Relaxed structures from a DFT study of interstitial H near the interface of Si3N4 on the polar faces of GaN

They can include metastable forms and reference structures, such as a clean host or a free molecule. Learned potentials proposed many of the starting structures, and made any amorphous part.

A periodic cell (Ga75H22N146Si50, charge -1), relaxed in HSE06:
293
Lattice="11.4786 0 0 -0.4415 11.4701 0 -0.2932 -0.2245 23.9293" pbc="T T T"
H 7.496 10.253 0.059
N 0.047 6.653 0.565
N 7.012 1.98 0.846
N 3.865 2.746 0.807
N 9.239 4.44 0.773
N 6.171 4.979 0.75
N 4.301 11.116 0.762
N 1.685 0.471 0.902
N 10.102 1.266 0.927
N 0.811 3.586 0.869
N 3.077 5.797 0.898
N 5.279 8.097 0.905
N 2.167 8.886 0.856
N 10.529 9.669 0.865
N 8.317 7.376 0.962
N 7.451 10.405 1.055
Ga 6.553 0.273 1.439
Ga 0.363 1.688 1.435
Ga 8.766 2.48 1.369
Ga 5.713 3.183 1.42
Ga 4.786 6.268 1.399
Ga 1.799 7.052 1.378
Ga 10.148 7.865 1.381
Ga 0.835 10.22 1.421
Ga 3.379 0.936 1.455
Ga 2.607 4.098 1.479
Ga 11 4.883 1.468
Ga 7.87 5.576 1.491
Ga 3.924 9.362 1.491
Ga 9.245 11.021 1.491
Ga 7.009 8.632 1.59
N 10.118 7.853 3.349
N 6.544 0.2 3.412
N 3.492 0.966 3.414
N 0.391 1.765 3.44
N 8.767 2.544 3.399
N 5.655 3.275 3.386
N 2.587 4.018 3.425
N 10.986 4.841 3.388
N 7.883 5.57 3.412
N 4.831 6.327 3.385
N 1.702 7.103 3.369
N 3.918 9.378 3.416
N 0.82 10.138 3.401
N 7.004 8.621 3.495
N 9.217 10.915 3.456
Ga 1.699 0.467 4.014
Ga 10.098 1.258 4.011
Ga 7.004 2.005 3.993
Ga 3.909 2.748 4.042
Ga 0.826 3.525 4.04
Ga 9.217 4.291 4.029
Ga 6.111 5.04 4.032
Ga 3.04 5.82 3.98
Ga -0.04 6.611 4.04
Ga 8.359 7.351 4.039
Ga 2.13 8.877 4.03
Ga 10.544 9.646 4.034
Ga 5.232 8.091 4.063
Ga 7.45 10.432 4.06
Ga 4.355 11.171 4.058
N 1.698 0.461 5.994
N 10.096 1.236 5.998
N 6.995 1.991 5.968
N 3.903 2.752 5.995
N 0.818 3.529 5.995
N 9.219 4.296 5.98
N 6.116 5.041 5.978
N 3.027 5.814 5.954
N -0.062 6.593 5.988
N 8.345 7.356 5.983
N 5.227 8.102 6.002
N 2.136 8.881 5.983
N 10.539 9.647 5.989
N 7.443 10.42 6.008
N 4.343 11.167 6.008
Ga 6.552 0.215 6.622
Ga 3.451 0.973 6.632
Ga 0.383 1.74 6.632
Ga 8.761 2.501 6.594
Ga 5.671 3.253 6.605
Ga 2.583 4.036 6.613
Ga 10.985 4.801 6.615
Ga 7.883 5.566 6.581
Ga 4.784 6.308 6.604
Ga 1.717 7.092 6.598
Ga 10.105 7.882 6.626
Ga 7.001 8.63 6.594
Ga 3.897 9.38 6.615
Ga 0.818 10.157 6.639
Ga 9.217 10.922 6.621
N 7.872 5.573 8.518
N 1.71 7.09 8.541
N 6.992 8.629 8.538
N 6.539 0.198 8.582
N 3.446 0.972 8.588
N 0.388 1.735 8.611
N 8.751 2.503 8.554
N 5.66 3.245 8.556
N 2.576 4.026 8.573
N 10.989 4.797 8.566
N 4.782 6.294 8.553
N 10.102 7.905 8.574
N 3.889 9.362 8.556
N 0.815 10.151 8.609
N 9.209 10.911 8.588
Ga 9.198 4.306 9.13
Ga -0.059 6.606 9.149
Ga 8.327 7.357 9.134
Ga 5.229 8.087 9.14
Ga 10.082 1.232 9.191
Ga 6.986 1.984 9.19
Ga 3.893 2.755 9.221
Ga 0.83 3.519 9.246
Ga 6.121 5.023 9.16
Ga 3.007 5.807 9.2
Ga 2.131 8.859 9.217
Ga 7.438 10.401 9.193
Ga 4.312 11.144 9.185
Ga 1.704 0.449 9.281
Ga 10.54 9.682 9.289
N 8.331 7.375 11.047
N 10.054 1.243 11.132
N 9.186 4.344 11.053
N 6.131 4.984 11.109
N 2.992 5.81 11.144
N -0.078 6.636 11.067
N 5.237 8.049 11.074
N 4.268 11.09 11.12
N 6.98 1.962 11.156
N 3.888 2.758 11.174
N 0.819 3.533 11.245
N 2.136 8.823 11.167
N 7.418 10.394 11.163
N 1.709 0.431 11.257
N 10.543 9.741 11.321
Ga 6.466 0.159 11.714
Ga 8.762 2.564 11.679
Ga 10.945 4.868 11.652
Ga 7.859 5.62 11.718
Ga 4.787 6.255 11.692
Ga 10.074 7.899 11.741
Ga 6.987 8.587 11.704
Ga 3.917 9.278 11.738
Ga 0.343 1.712 11.838
Ga 5.657 3.218 11.769
Ga 1.653 7.05 11.814
Ga 3.479 0.963 11.864
Ga 2.598 4.057 11.913
Ga 9.117 11.002 11.858
Ga 0.923 10.104 11.979
H 3.723 1.121 13.441
H 0.194 1.51 13.381
N 6.103 0.026 13.55
N 8.926 2.946 13.526
N 10.767 5.193 13.586
N 8.058 5.754 13.638
N 5.014 6.099 13.579
N 9.954 7.808 13.635
N 6.965 8.271 13.591
N 1.351 7.125 13.736
N 4.043 8.664 13.716
N 2.952 4.297 13.78
N 9.01 -0.01 13.913
N 5.581 3.137 13.87
N 1.59 9.807 13.888
H -0.033 4.537 13.998
H 6.552 3.399 14.074
Si 9.134 4.556 14.076
H 4.234 9.596 14.109
Si 8.365 7.395 14.156
Si 5.475 7.606 14.179
Si 4.551 4.657 14.339
Si -0.267 6.83 14.273
H 0.486 2.656 14.412
Si 2.362 8.324 14.444
H 9.322 10.966 14.45
Si 5.625 1.354 14.583
Si 6.954 11.175 14.616
Si 8.844 1.706 14.678
N 0.577 3.393 15.114
Si 2.182 3.936 15.25
Si 0.915 10.569 15.181
N 7.276 1.372 15.287
N 1.558 0.772 15.452
N 10.678 10.618 15.535
N 9.199 4.274 15.74
N 10.143 1.82 15.826
N 3.379 2.759 15.81
N 4.664 0.496 15.886
N 5.648 7.649 15.888
N 8.404 7.797 15.866
N 6.572 10.16 15.911
N 11.008 6.757 16.018
Si 10.645 3.444 16.128
N 4.693 4.869 16.062
N 2.77 8.04 16.117
Si -0.072 0.762 16.164
Si 3.03 1.198 16.241
H 9.017 5.041 16.373
N 1.931 5.287 16.366
Si 6.993 8.565 16.441
N 1.228 9.953 16.804
Si 4.536 3.383 16.946
Si 9.697 7.482 16.943
Si 4.325 7.949 16.862
Si 5.24 10.858 16.88
H 6.449 2.118 17.093
Si 0.477 5.777 17.134
Si 3.422 5.432 17.174
Si -0.427 10.115 17.16
N 4.182 9.598 17.467
N -0.371 4.231 17.551
Si 2.459 9.156 17.563
N 5.701 2.419 17.721
N -0.12 0.241 17.843
N 2.584 1.375 17.887
N 10.208 8.89 17.881
H 6.735 5.827 17.985
N 6.748 0.114 18.14
H 8.931 2.173 18.074
N 3.481 4.027 18.135
N 3.959 6.767 18.067
N 7.023 8.757 18.147
N 9.266 6.33 18.157
H 2.009 0.648 18.284
N 0.498 6.799 18.557
N 9.689 2.198 18.749
Si 7.304 10.368 18.844
Si 2.747 2.749 18.907
Si 10.104 3.901 18.954
Si 7.808 5.789 18.99
Si 5.725 1.251 19.078
Si 10.375 0.697 19.16
N 2.028 8.904 19.304
Si 10.488 6.494 19.38
N 8.938 10.722 19.383
N 8.422 4.261 19.465
Si 10.052 9.324 19.584
Si 6.478 8.114 19.732
Si 4.149 6.357 19.8
N 4.916 -0.113 19.923
Si 1.48 7.343 19.916
N 4.039 2.275 19.963
N 1.452 3.121 19.97
N 10.956 4.954 20.044
N 5.187 5.082 20.104
N 2.444 5.964 20.234
N 4.836 7.99 20.235
N 7.453 6.848 20.321
N 9.849 7.806 20.297
N 6.639 9.762 20.306
N 6.431 2.35 20.425
N 2.122 0.399 20.473
N -0.091 9.982 20.531
Si 4.965 3.565 20.65
Si 1.155 4.729 20.612
Si 1.668 10.13 20.553
Si 3.766 0.758 20.776
N 10.939 1.162 20.79
Si 7.942 3.215 20.762
Si 4.742 9.734 20.788
Si 1.116 1.701 20.975
H -0.478 10.774 21.047
H 6.346 1.771 21.271
Si 8.664 7.399 21.49
H 0.045 8.265 21.527
N 0.625 7.43 21.555
Si 9.503 1.713 21.691
N 3.082 9.926 21.659
Si 7.248 10.129 21.902
N 8.404 0.305 22.134
N 7.493 4.071 22.262
N 0.79 4.868 22.329
N 8.169 8.771 22.333
N 4.103 0.97 22.435
N 4.621 3.616 22.354
N 9.543 6.058 22.393
N 5.499 10.168 22.372
N 1.694 2.327 22.5
H 5.765 6.071 22.519
N 10.213 3.08 22.596
Si -0.167 6.264 22.669
H 7.793 0.739 22.837
Si 5.918 4.659 22.914
Si 4.03 10.844 22.941
Si 3.469 2.441 23.013
Si 9.047 4.417 22.956
Si 0.429 3.371 23.079
H 5.046 7.941 23.819
H 1.915 8.67 23.765
H 10.124 9.49 23.781
H 7.97 7.305 23.883

A periodic cell (Ga150H42N292Si100), relaxed in HSE06:
584
Lattice="11.0371 11.4701 0 -11.9201 11.4701 0 -0.2932 -0.2245 23.9293" pbc="T T T"
H -4.232 10.299 0.023
H 7.247 10.299 0.023
N -1.758 12.702 0.445
N 9.721 12.702 0.445
N 0.03 6.63 0.538
N -0.411 18.1 0.538
N -2.294 4.406 0.683
N -2.736 15.876 0.683
N 0.763 3.567 0.833
N 2.167 8.858 0.838
N -0.94 9.636 0.791
N -7.174 11.088 0.776
N 4.305 11.088 0.776
N -4.925 13.436 0.817
N 6.554 13.436 0.817
N -8.08 14.185 0.836
N 3.399 14.185 0.836
N 0.322 15.037 0.833
N -5.787 16.451 0.761
N 5.691 16.451 0.761
N 1.725 20.328 0.838
N -1.381 21.106 0.791
N 3.057 5.777 0.885
N -3.172 7.358 0.929
N -6.212 8.079 0.9
N 5.266 8.079 0.9
N -10.234 11.903 0.861
N 1.245 11.903 0.861
N 2.615 17.247 0.885
N -3.614 18.828 0.929
N -4.06 10.402 1.011
N 7.419 10.402 1.011
Ga -2.247 10.972 1.32
Ga 9.232 10.972 1.32
Ga -3.18 13.97 1.253
Ga 8.299 13.97 1.253
Ga 0.404 1.682 1.361
Ga -0.526 4.875 1.414
Ga 4.754 6.262 1.417
Ga 1.781 7.03 1.367
Ga -1.343 7.84 1.352
Ga 0.841 10.183 1.395
Ga -5.39 11.74 1.45
Ga 6.089 11.74 1.45
Ga -0.037 13.152 1.361
Ga -6.228 14.644 1.409
Ga 5.251 14.644 1.409
Ga -0.968 16.346 1.414
Ga 4.313 17.732 1.417
Ga 1.339 18.5 1.367
Ga -1.785 19.31 1.352
Ga 0.4 21.653 1.395
Ga 2.583 4.083 1.466
Ga -3.632 5.562 1.457
Ga -7.561 9.338 1.495
Ga 3.918 9.338 1.495
Ga -8.543 12.372 1.453
Ga 2.936 12.372 1.453
Ga 2.142 15.553 1.466
Ga -4.073 17.032 1.457
Ga -4.478 8.615 1.564
Ga 7 8.615 1.564
N 0.354 1.743 3.338
N -0.511 4.833 3.336
N -1.372 7.846 3.314
N -2.259 10.938 3.3
N 9.22 10.938 3.3
N -0.087 13.213 3.338
N -3.122 13.976 3.271
N 8.357 13.976 3.271
N -0.953 16.303 3.336
N -1.814 19.317 3.314
N 2.57 4 3.408
N -3.603 5.55 3.378
N 4.816 6.317 3.388
N 1.691 7.09 3.354
N -7.569 9.364 3.414
N 3.91 9.364 3.414
N 0.814 10.123 3.368
N -5.387 11.665 3.403
N 6.092 11.665 3.403
N -8.444 12.418 3.405
N 3.035 12.418 3.405
N -6.266 14.732 3.37
N 5.212 14.732 3.37
N 2.128 15.471 3.408
N -4.045 17.02 3.378
N 4.375 17.787 3.388
N 1.249 18.56 3.354
N 0.373 21.593 3.368
N -4.475 8.613 3.467
N 7.003 8.613 3.467
Ga 0.802 3.51 3.998
Ga -2.267 4.268 3.981
Ga 3.024 5.806 3.98
Ga -0.052 6.601 4.017
Ga -3.127 7.334 4.018
Ga 2.122 8.861 4.024
Ga -0.949 9.647 3.979
Ga -4.022 10.428 4.009
Ga 7.456 10.428 4.009
Ga -10.238 11.922 3.985
Ga 1.241 11.922 3.985
Ga -1.828 12.708 3.993
Ga 9.65 12.708 3.993
Ga -4.907 13.466 3.956
Ga 6.571 13.466 3.956
Ga -8.019 14.204 4.029
Ga 3.46 14.204 4.029
Ga 0.361 14.98 3.998
Ga -2.708 15.739 3.981
Ga -5.817 16.5 4.021
Ga 5.662 16.5 4.021
Ga 2.583 17.276 3.98
Ga -0.494 18.071 4.017
Ga -3.568 18.804 4.018
Ga 1.681 20.332 4.024
Ga -1.39 21.117 3.979
Ga -6.249 8.083 4.06
Ga 5.229 8.083 4.06
Ga -7.134 11.157 4.058
Ga 4.344 11.157 4.058
N -2.263 4.274 5.933
N 3.022 5.804 5.946
N -0.951 9.646 5.938
N -4.912 13.456 5.93
N 6.566 13.456 5.93
N -2.705 15.744 5.933
N 2.581 17.274 5.946
N -1.392 21.116 5.938
N -1.386 1.222 5.957
N 0.809 3.51 5.954
N -0.066 6.581 5.964
N -3.135 7.343 5.959
N -6.251 8.094 5.993
N 5.227 8.095 5.993
N -9.348 8.874 5.972
N 2.131 8.874 5.972
N -4.024 10.413 5.961
N 7.454 10.413 5.961
N -7.135 11.158 6.001
N 4.343 11.158 6.001
N -10.232 11.927 5.96
N 1.246 11.927 5.96
N -1.827 12.693 5.957
N -8.018 14.212 5.979
N 3.461 14.212 5.979
N 0.367 14.98 5.954
N -5.804 16.502 5.963
N 5.674 16.502 5.963
N -0.508 18.052 5.964
N -3.577 18.813 5.959
Ga 0.38 1.731 6.622
Ga -2.716 2.492 6.585
Ga 2.577 4.023 6.598
Ga -0.499 4.788 6.591
Ga -3.594 5.552 6.565
Ga 4.784 6.298 6.599
Ga 1.712 7.083 6.594
Ga -1.376 7.876 6.602
Ga -4.474 8.624 6.578
Ga 7.004 8.624 6.578
Ga -7.584 9.37 6.613
Ga 3.895 9.37 6.613
Ga -10.67 10.15 6.619
Ga 0.809 10.15 6.619
Ga -2.263 10.91 6.611
Ga 9.216 10.91 6.611
Ga -5.36 11.678 6.599
Ga 6.119 11.678 6.599
Ga -8.474 12.434 6.621
Ga 3.005 12.434 6.621
Ga -0.061 13.201 6.622
Ga -3.157 13.962 6.585
Ga -6.246 14.712 6.591
Ga 5.232 14.712 6.591
Ga 2.136 15.493 6.598
Ga -0.941 16.258 6.591
Ga -4.036 17.022 6.565
Ga 4.342 17.768 6.599
Ga 1.271 18.554 6.594
Ga -1.817 19.347 6.602
N -2.72 2.496 8.538
N -0.487 4.79 8.543
N -3.599 5.564 8.502
N -6.691 6.287 8.547
N 4.788 6.287 8.547
N 1.717 7.086 8.536
N -4.482 8.626 8.522
N 6.996 8.626 8.522
N -3.162 13.966 8.538
N -6.253 14.706 8.543
N 5.226 14.706 8.543
N -0.929 16.26 8.543
N -4.04 17.034 8.502
N 1.275 18.557 8.536
N 0.389 1.727 8.595
N 2.577 4.018 8.557
N -1.37 7.903 8.552
N -7.586 9.355 8.553
N 3.892 9.355 8.553
N -10.663 10.147 8.59
N 0.816 10.147 8.591
N -2.265 10.908 8.572
N 9.214 10.908 8.572
N -5.372 11.664 8.561
N 6.107 11.664 8.561
N -8.474 12.435 8.577
N 3.005 12.435 8.577
N -0.053 13.197 8.595
N 2.136 15.488 8.557
N -1.812 19.373 8.552
Ga -2.274 4.299 9.129
Ga -0.054 6.599 9.139
Ga -3.145 7.353 9.122
Ga -6.245 8.08 9.142
Ga 5.234 8.08 9.142
Ga -2.715 15.769 9.129
Ga -0.496 18.07 9.139
Ga -3.586 18.823 9.122
Ga -1.392 1.227 9.193
Ga 0.834 3.514 9.239
Ga -5.351 5.016 9.158
Ga 3.013 5.799 9.2
Ga -9.345 8.857 9.221
Ga 2.133 8.858 9.221
Ga -4.036 10.396 9.19
Ga 7.443 10.396 9.19
Ga -7.159 11.139 9.177
Ga 4.319 11.139 9.177
Ga -1.834 12.697 9.193
Ga -4.927 13.448 9.188
Ga 6.551 13.448 9.188
Ga -8.023 14.219 9.215
Ga 3.456 14.219 9.215
Ga 0.392 14.984 9.239
Ga -5.792 16.486 9.158
Ga 2.572 17.269 9.2
Ga -0.933 9.678 9.284
Ga -10.214 11.911 9.28
Ga 1.265 11.911 9.28
Ga -1.374 21.148 9.284
N -3.135 7.374 11.037
N -3.576 18.844 11.037
N -1.415 1.241 11.134
N -2.279 4.337 11.053
N -5.336 4.98 11.109
N 3.006 5.801 11.146
N -0.06 6.632 11.059
N -6.232 8.042 11.079
N 5.246 8.042 11.079
N -7.198 11.088 11.113
N 4.281 11.088 11.113
N -1.857 12.711 11.134
N -2.721 15.807 11.053
N -5.778 16.451 11.109
N 2.564 17.271 11.146
N -0.501 18.102 11.059
N 0.83 3.527 11.235
N -9.333 8.83 11.179
N 2.145 8.83 11.179
N -4.049 10.391 11.16
N 7.429 10.391 11.16
N -4.927 13.429 11.156
N 6.552 13.429 11.156
N -8.024 14.225 11.17
N 3.455 14.225 11.17
N 0.388 14.997 11.235
N -0.925 9.739 11.318
N -10.203 11.894 11.259
N 1.276 11.894 11.259
N -1.367 21.209 11.318
Ga -2.704 2.562 11.698
Ga -0.517 4.865 11.652
Ga -3.606 5.619 11.716
Ga -6.68 6.246 11.707
Ga 4.798 6.246 11.707
Ga -1.388 7.893 11.733
Ga -4.48 8.582 11.706
Ga 6.998 8.582 11.706
Ga -7.548 9.277 11.748
Ga 3.931 9.277 11.748
Ga -5.443 11.625 11.718
Ga 6.035 11.625 11.718
Ga -3.146 14.032 11.698
Ga -0.959 16.335 11.652
Ga -4.048 17.089 11.716
Ga -1.83 19.363 11.733
Ga 0.354 1.71 11.844
Ga 1.674 7.05 11.817
Ga -0.088 13.181 11.844
Ga -6.254 14.684 11.774
Ga 5.225 14.684 11.774
Ga 1.233 18.52 11.817
Ga 2.606 4.05 11.922
Ga -2.351 10.999 11.862
Ga 9.128 10.999 11.862
Ga -8.43 12.429 11.859
Ga 3.048 12.429 11.859
Ga 2.164 15.521 11.922
Ga -10.55 10.102 12.006
Ga 0.929 10.102 12.006
H 0.214 1.518 13.388
H -8.178 12.58 13.443
H 3.3 12.58 13.443
H -0.228 12.989 13.388
N -2.531 2.946 13.55
N -2.973 14.417 13.55
N -0.681 5.193 13.587
N -3.393 5.767 13.632
N -6.462 6.088 13.604
N 5.016 6.088 13.604
N -1.486 7.809 13.63
N -4.498 8.269 13.595
N 6.981 8.269 13.595
N -5.812 11.479 13.553
N 5.667 11.479 13.553
N -1.122 16.663 13.587
N -3.834 17.237 13.632
N -1.928 19.279 13.63
N 1.396 7.127 13.74
N -7.422 8.669 13.742
N 4.056 8.669 13.742
N 0.955 18.597 13.74
N 2.949 4.272 13.8
N 2.508 15.742 13.8
N -2.894 11.466 13.939
N 8.585 11.466 13.939
N -6.344 14.594 13.873
N 5.135 14.594 13.873
H -0.015 4.531 14.009
N -9.913 9.81 13.96
N 1.565 9.81 13.96
H -0.456 16.001 14.009
Si -2.322 4.567 14.078
H -7.215 9.602 14.126
H 4.264 9.602 14.126
H -5.375 14.848 14.091
H 6.104 14.848 14.091
Si -2.763 16.037 14.078
Si -3.08 7.407 14.151
Si -5.985 7.597 14.194
Si 5.493 7.597 14.194
Si -3.522 18.877 14.151
Si -0.222 6.83 14.264
Si -0.663 18.3 14.264
Si -7.368 16.108 14.361
Si 4.11 16.108 14.361
H 0.456 2.652 14.464
Si 2.381 8.333 14.481
H -2.156 10.972 14.488
H 9.323 10.972 14.488
H 0.015 14.122 14.464
Si 1.939 19.803 14.481
Si -4.517 11.178 14.623
Si 6.961 11.178 14.623
Si -6.311 12.803 14.586
Si 5.168 12.803 14.586
Si -3.078 13.183 14.714
Si 8.401 13.183 14.714
N 0.557 3.395 15.158
N 0.116 14.865 15.158
Si 2.178 3.907 15.272
Si -10.579 10.593 15.255
Si 0.899 10.593 15.255
N -4.657 12.842 15.288
N 6.822 12.842 15.288
Si 1.737 15.377 15.272
N -10.394 12.269 15.511
N 1.085 12.269 15.511
N -2.269 4.319 15.744
N -0.802 10.644 15.678
N -2.711 15.79 15.744
N -1.244 22.114 15.678
N -8.552 14.208 15.848
N 2.927 14.208 15.848
N -1.372 1.833 15.908
N -5.786 7.643 15.905
N 5.692 7.643 15.905
N -3.012 7.85 15.857
N -4.889 10.17 15.927
N 6.589 10.17 15.927
N -7.259 11.933 15.904
N 4.22 11.934 15.904
N -1.813 13.303 15.908
N -3.454 19.32 15.857
N -0.392 6.78 16.014
N -0.834 18.25 16.014
N -7.219 16.296 16.091
N 4.259 16.297 16.091
Si -0.861 3.456 16.172
N -8.674 8.037 16.171
N 2.805 8.037 16.171
Si -1.302 14.926 16.172
Si -0.094 0.8 16.283
Si -0.536 12.271 16.283
Si -8.895 12.646 16.28
Si 2.584 12.646 16.28
H -2.431 5.105 16.357
N 1.948 5.25 16.404
Si -4.443 8.583 16.437
Si 7.036 8.583 16.437
H -2.873 16.576 16.357
N 1.507 16.72 16.404
Si -1.674 7.577 16.898
Si -7.102 7.924 16.9
Si 4.377 7.924 16.9
N -10.19 10.022 16.895
N 1.289 10.022 16.895
Si -6.205 10.862 16.918
Si 5.273 10.862 16.918
Si -2.116 19.047 16.898
Si -7.388 14.806 16.985
Si 4.091 14.806 16.985
H -5.509 13.515 17.066
H 5.97 13.515 17.066
Si 3.443 5.389 17.205
Si 0.491 5.746 17.154
Si 3.001 16.86 17.205
Si 0.05 17.216 17.154
Si -0.362 10.193 17.298
Si -0.804 21.663 17.298
N -7.233 9.574 17.521
N 4.246 9.574 17.521
N -0.41 4.21 17.613
Si -8.966 9.159 17.597
Si 2.512 9.159 17.597
N -0.851 15.68 17.613
N -6.235 13.819 17.719
N 5.244 13.819 17.719
H -4.667 6.047 17.844
H -5.109 17.517 17.844
N -1.176 8.909 17.936
N -9.328 12.823 17.926
N 2.15 12.823 17.926
N -1.618 20.379 17.936
N -0.141 0.31 18.003
N -0.583 11.78 18.003
N -2.077 6.427 18.091
N 4.062 6.695 18.101
N -2.519 17.897 18.091
N 3.621 18.165 18.101
N 3.499 3.999 18.205
N -4.395 8.765 18.151
N 7.083 8.765 18.151
N -5.076 11.586 18.174
N 6.403 11.586 18.174
N 3.057 15.47 18.205
H -9.875 12.082 18.337
H 1.604 12.083 18.337
N 0.604 6.744 18.586
N 0.162 18.214 18.586
H -3.179 13.61 18.683
H 8.299 13.61 18.683
Si -3.548 5.988 18.799
Si -3.989 17.458 18.799
Si -4.11 10.358 18.876
Si 7.368 10.358 18.876
Si -9.243 14.194 18.941
Si 2.236 14.194 18.941
N -1.824 2.205 19.12
Si -1.414 3.887 19.051
N -2.266 13.676 19.12
Si -1.856 15.357 19.051
Si -6.019 12.744 19.152
Si 5.459 12.744 19.152
N -3.12 4.424 19.341
N -9.367 8.842 19.332
N 2.112 8.842 19.332
N -3.562 15.894 19.341
Si -1.11 0.681 19.419
Si -0.909 6.51 19.375
Si -1.552 12.151 19.419
Si -1.351 17.98 19.375
N -2.5 10.67 19.496
N 8.979 10.67 19.496
Si -1.37 9.294 19.635
Si -1.811 20.764 19.635
Si -4.975 8.121 19.716
Si 6.504 8.121 19.716
Si 4.278 6.273 19.822
Si 3.836 17.743 19.822
Si 1.604 7.262 19.935
Si 1.163 18.732 19.935
N 1.307 3.027 19.969
N -6.939 11.397 19.953
N 4.539 11.397 19.953
N 0.865 14.497 19.969
N -0.545 4.974 20.076
N -8.097 13.755 20.118
N 3.382 13.755 20.118
N -0.986 16.445 20.076
N -3.979 6.856 20.248
N -6.492 16.369 20.177
N 4.987 16.369 20.177
N -4.421 18.326 20.248
N 2.565 5.858 20.269
N -1.582 7.771 20.317
N -6.581 7.921 20.268
N 4.897 7.921 20.268
N -4.836 9.749 20.315
N 6.642 9.749 20.315
N 2.124 17.328 20.269
N -2.023 19.241 20.317
Si -4.366 4.042 20.438
N -5.519 13.946 20.363
N 5.96 13.946 20.363
Si -4.808 15.513 20.438
N -9.778 11.786 20.503
N 1.701 11.786 20.504
Si 1.129 4.655 20.612
N -0.024 9.887 20.583
Si -9.757 10.06 20.572
Si 1.721 10.06 20.572
Si 0.687 16.125 20.612
N -0.466 21.357 20.583
Si -6.693 9.736 20.799
Si 4.785 9.736 20.799
Si -8.144 12.195 20.8
Si 3.334 12.195 20.8
Si -7.021 14.829 20.757
Si 4.458 14.829 20.757
N -0.485 0.932 21.138
Si 1.134 1.598 21.053
H -0.381 10.699 21.099
N -0.926 12.402 21.138
Si 0.693 13.068 21.053
H -0.823 22.169 21.099
Si -2.786 7.369 21.468
N 0.696 7.358 21.546
H 0.151 8.217 21.496
Si -3.227 18.839 21.468
N 0.255 18.828 21.546
H -0.291 19.688 21.496
N -8.335 9.885 21.666
N 3.143 9.885 21.666
Si -4.214 10.087 21.913
Si 7.265 10.087 21.913
N -4.114 4.298 22.174
N -3.547 11.744 22.153
N 7.932 11.744 22.152
N -4.555 15.768 22.174
N 0.775 4.826 22.321
N -3.278 8.737 22.321
N 8.2 8.737 22.321
N 0.333 16.296 22.321
N -1.933 6.022 22.36
N -5.945 10.144 22.398
N 5.533 10.143 22.398
N -7.401 15.098 22.414
N 4.078 15.097 22.414
N -2.374 17.492 22.36
Si -1.669 1.253 22.505
N 1.677 2.298 22.538
N -1.355 3.028 22.525
H -4.349 12.287 22.486
H 7.129 12.287 22.486
N -7.845 12.404 22.475
N 3.634 12.404 22.475
Si -2.11 12.723 22.505
N 1.236 13.769 22.538
N -1.797 14.498 22.525
H -5.989 6.112 22.562
H 5.49 6.113 22.562
Si -0.167 6.231 22.642
Si -0.609 17.701 22.642
Si -2.508 4.392 22.837
Si -2.949 15.862 22.837
Si -6.133 16.186 22.94
Si 5.346 16.186 22.94
Si 0.381 3.349 23.041
Si -7.423 10.824 22.955
Si 4.056 10.824 22.955
Si -8.491 13.871 23.045
Si 2.987 13.871 23.045
Si -0.061 14.819 23.041
H 1.929 8.636 23.748
H -1.302 9.396 23.702
H 1.487 20.106 23.748
H -1.743 20.866 23.702
H -3.516 7.293 23.849
H -6.465 7.908 23.812
H 5.014 7.908 23.812
H -3.957 18.763 23.849
